Relaxed surfaces of CoNi2Bi2S2 (C2/m)

Miller indices refer to the conventional cell with roughly a = 10.9 Å, b = 8.2 Å, c = 7.8 Å, beta = 132.9°. A slab's termination, or an adsorbate's site, needn't be the most stable one. Unless it was free, the lattice is the bulk crystal's, which may come from another functional.

A (010) slab (16 Bi, 8 Co, 16 Ni and 16 S atoms, net moment 2 μB), relaxed in RPBE with the first 28 atoms held:
56
Lattice="8.1066 0 0 0.4443 8.0626 0 0 0 28.9976" pbc="T T F"
S 0.263 2.172 11.346
S 8.288 5.89 11.346
Ni 0 0 11.399
Co 6.191 2.016 11.477
Co 2.36 6.047 11.477
S 4.013 1.859 11.607
Ni 4.275 4.031 11.555
S 4.538 6.204 11.607
Bi 6.154 0.122 13.535
Ni 0.184 2.078 13.535
Bi 2.265 4.047 13.535
Bi 6.286 4.016 13.535
Ni 8.367 5.985 13.535
Bi 2.397 7.94 13.535
S 4.013 1.859 15.463
Ni 4.275 4.031 15.515
S 4.538 6.204 15.463
Co 6.191 2.016 15.593
Co 2.36 6.047 15.593
Ni 0 0 15.671
S 0.263 2.172 15.724
S 8.288 5.89 15.724
Bi 6.096 0.015 17.651
Ni 4.091 1.954 17.651
Bi 6.228 3.909 17.651
Bi 2.323 4.154 17.651
Ni 4.46 6.109 17.651
Bi 2.455 8.047 17.651
S 4.115 1.947 7.188
S 0.129 2.089 7.166
S 8.422 5.973 7.166
S 4.436 6.115 7.188
Ni 0 0 7.596
Co 6.198 1.968 7.672
Ni 4.275 4.031 7.712
Co 2.353 6.095 7.672
Bi 2.028 0.079 9.391
Ni 4.198 2 9.42
Bi 6.375 3.965 9.409
Bi 2.176 4.097 9.409
Ni 4.353 6.063 9.42
Bi 6.523 7.984 9.391
S 0.264 2.147 19.227
S 8.287 5.916 19.227
Ni 0 0 19.646
Co 6.204 2.085 19.614
Co 2.346 5.978 19.614
Ni 4.275 4.031 19.826
S 4.059 1.862 19.867
S 4.492 6.201 19.867
Ni 0.251 2.058 21.327
Ni 8.3 6.005 21.327
Bi 2.016 4.046 21.705
Bi 6.535 4.016 21.705
Bi 6.548 0.241 22.033
Bi 2.003 7.822 22.033

A (010) slab (16 Bi, 8 Co, 16 Ni and 16 S atoms, net moment 2.3 μB), relaxed in RPBE with the first 28 atoms held:
56
Lattice="8.1066 0 0 0.4443 8.0626 0 0 0 28.9976" pbc="T T F"
S 4.115 1.947 5.938
S 0.129 2.089 5.916
S 8.422 5.973 5.916
S 4.436 6.115 5.938
Ni 0 0 6.346
Co 6.198 1.968 6.422
Co 2.353 6.095 6.422
Ni 4.275 4.031 6.462
Bi 2.028 0.079 8.141
Bi 6.523 7.984 8.141
Ni 4.198 2 8.17
Bi 6.375 3.965 8.159
Bi 2.176 4.097 8.159
Ni 4.353 6.063 8.17
Ni 0 0 10.149
S 0.263 2.172 10.096
S 8.288 5.89 10.096
Co 6.191 2.016 10.227
Co 2.36 6.047 10.227
Ni 4.275 4.031 10.305
S 4.013 1.859 10.357
S 4.538 6.204 10.357
Bi 6.154 0.122 12.285
Ni 0.184 2.078 12.285
Bi 2.265 4.047 12.285
Bi 6.286 4.016 12.285
Ni 8.367 5.985 12.285
Bi 2.397 7.94 12.285
Ni 4.275 4.031 14.248
S 4.015 1.857 14.271
Co 6.189 2.001 14.342
Co 2.362 6.061 14.342
S 4.536 6.205 14.271
Ni 0 0 14.42
S 0.254 2.174 14.478
S 8.297 5.889 14.478
Bi 2.02 0.009 16.422
Bi 6.192 3.981 16.405
Bi 2.359 4.082 16.405
Bi 6.531 8.054 16.422
Ni 4.192 1.957 16.477
Ni 4.359 6.106 16.477
S 0.261 2.151 17.968
S 8.29 5.912 17.968
Ni 0 0 18.396
Co 6.215 2.113 18.355
Co 2.336 5.949 18.355
Ni 4.275 4.031 18.606
S 4.086 1.86 18.676
S 4.465 6.203 18.676
Ni 0.246 2.051 20.069
Ni 8.305 6.012 20.069
Bi 2.003 4.045 20.465
Bi 6.548 4.018 20.465
Bi 6.55 0.239 20.789
Bi 2.001 7.824 20.789

A (010) slab (16 Bi, 8 Co, 16 Ni and 16 S atoms, net moment 2.6 μB), relaxed in RPBE with the first 28 atoms held:
56
Lattice="8.1066 0 0 0.4443 8.0626 0 0 0 28.9976" pbc="T T F"
Bi 6.548 0.241 5.714
Bi 2.003 7.822 5.714
Bi 2.016 4.046 6.043
Bi 6.535 4.016 6.043
Ni 0.251 2.058 6.421
Ni 8.3 6.005 6.421
S 4.059 1.862 7.881
Ni 4.275 4.031 7.922
S 4.492 6.201 7.881
Ni 0 0 8.101
Co 6.204 2.085 8.134
Co 2.346 5.978 8.134
S 0.264 2.147 8.52
S 8.287 5.916 8.52
Bi 6.096 0.015 10.096
Ni 4.091 1.954 10.096
Bi 6.228 3.909 10.096
Bi 2.323 4.154 10.096
Ni 4.46 6.109 10.096
Bi 2.455 8.047 10.096
S 0.263 2.172 12.024
S 8.288 5.89 12.024
Ni 0 0 12.077
Co 6.191 2.016 12.154
Ni 4.275 4.031 12.232
Co 2.36 6.047 12.154
S 4.013 1.859 12.285
S 4.538 6.204 12.285
Bi 6.119 0.098 14.235
Ni 8.174 2.029 14.201
Bi 2.285 4.029 14.233
Bi 6.266 4.033 14.233
Ni 0.377 6.034 14.201
Bi 2.432 7.964 14.235
S 4.019 1.864 16.177
Co 6.196 2.021 16.208
Ni 4.275 4.031 16.215
Co 2.355 6.041 16.208
S 4.532 6.198 16.177
Ni 0 0 16.31
S 0.255 2.163 16.379
S 8.296 5.9 16.379
Bi 6.376 3.954 18.34
Bi 2.175 4.108 18.34
Bi 2.03 0.067 18.357
Ni 4.173 1.995 18.364
Ni 4.378 6.067 18.364
Bi 6.521 7.996 18.357
Ni 4.275 4.031 20.039
Co 6.202 1.97 20.083
Co 2.349 6.093 20.083
Ni 0 0 20.15
S 4.125 1.954 20.592
S 0.135 2.087 20.584
S 8.416 5.975 20.584
S 4.425 6.109 20.592

A (010) slab with O added as an adsorbate (16 Bi, 8 Co, 16 Ni, 1 O and 16 S atoms, net moment 2.3 μB), relaxed in RPBE with the first 28 atoms held:
57
Lattice="0.4443 8.0626 0 -8.1066 0 0 0 0 28.9976" pbc="T T F"
S -3.992 1.947 5.938
S -7.977 2.089 5.916
S 0.315 5.973 5.916
S -3.671 6.115 5.938
Ni 0 0 6.346
Co -1.908 1.968 6.422
Co -5.754 6.095 6.422
Ni -3.831 4.031 6.462
Bi -6.078 0.079 8.141
Bi -1.584 7.984 8.141
Ni -3.909 2 8.17
Bi -1.731 3.965 8.159
Bi -5.931 4.097 8.159
Ni -3.754 6.063 8.17
Ni 0 0 10.149
S -7.844 2.172 10.096
S 0.182 5.89 10.096
Co -1.916 2.016 10.227
Co -5.747 6.047 10.227
Ni -3.831 4.031 10.305
S -4.094 1.859 10.357
S -3.569 6.204 10.357
Bi -1.953 0.122 12.285
Ni -7.922 2.078 12.285
Bi -5.841 4.047 12.285
Bi -1.821 4.016 12.285
Ni 0.26 5.985 12.285
Bi -5.71 7.94 12.285
Ni -3.834 4.029 14.247
S -4.089 1.853 14.268
Co -1.912 1.994 14.344
Co -5.76 6.06 14.34
S -3.586 6.203 14.284
Ni -8.104 0.002 14.417
S -7.849 2.174 14.477
S 0.173 5.891 14.476
Bi -6.118 0.003 16.431
Bi -2.033 0.004 16.41
Bi -5.787 4.045 16.378
Bi -1.941 3.958 16.415
Ni -3.964 1.941 16.479
Ni -3.788 6.09 16.484
S 0.14 5.911 17.922
S -7.879 2.175 18.069
Co -5.833 5.855 18.33
Ni 0 0.008 18.4
Co -1.946 2.077 18.382
Ni -3.846 4.031 18.596
S -4.088 1.863 18.674
S -3.717 6.213 18.693
Ni 0.149 6.06 20.028
Ni -7.888 2.057 20.161
Bi -1.611 4.08 20.394
Bi -6.123 4.087 20.461
Bi -1.804 0.126 20.672
Bi -6.247 7.768 21.009
O -0.144 1.16 21.853
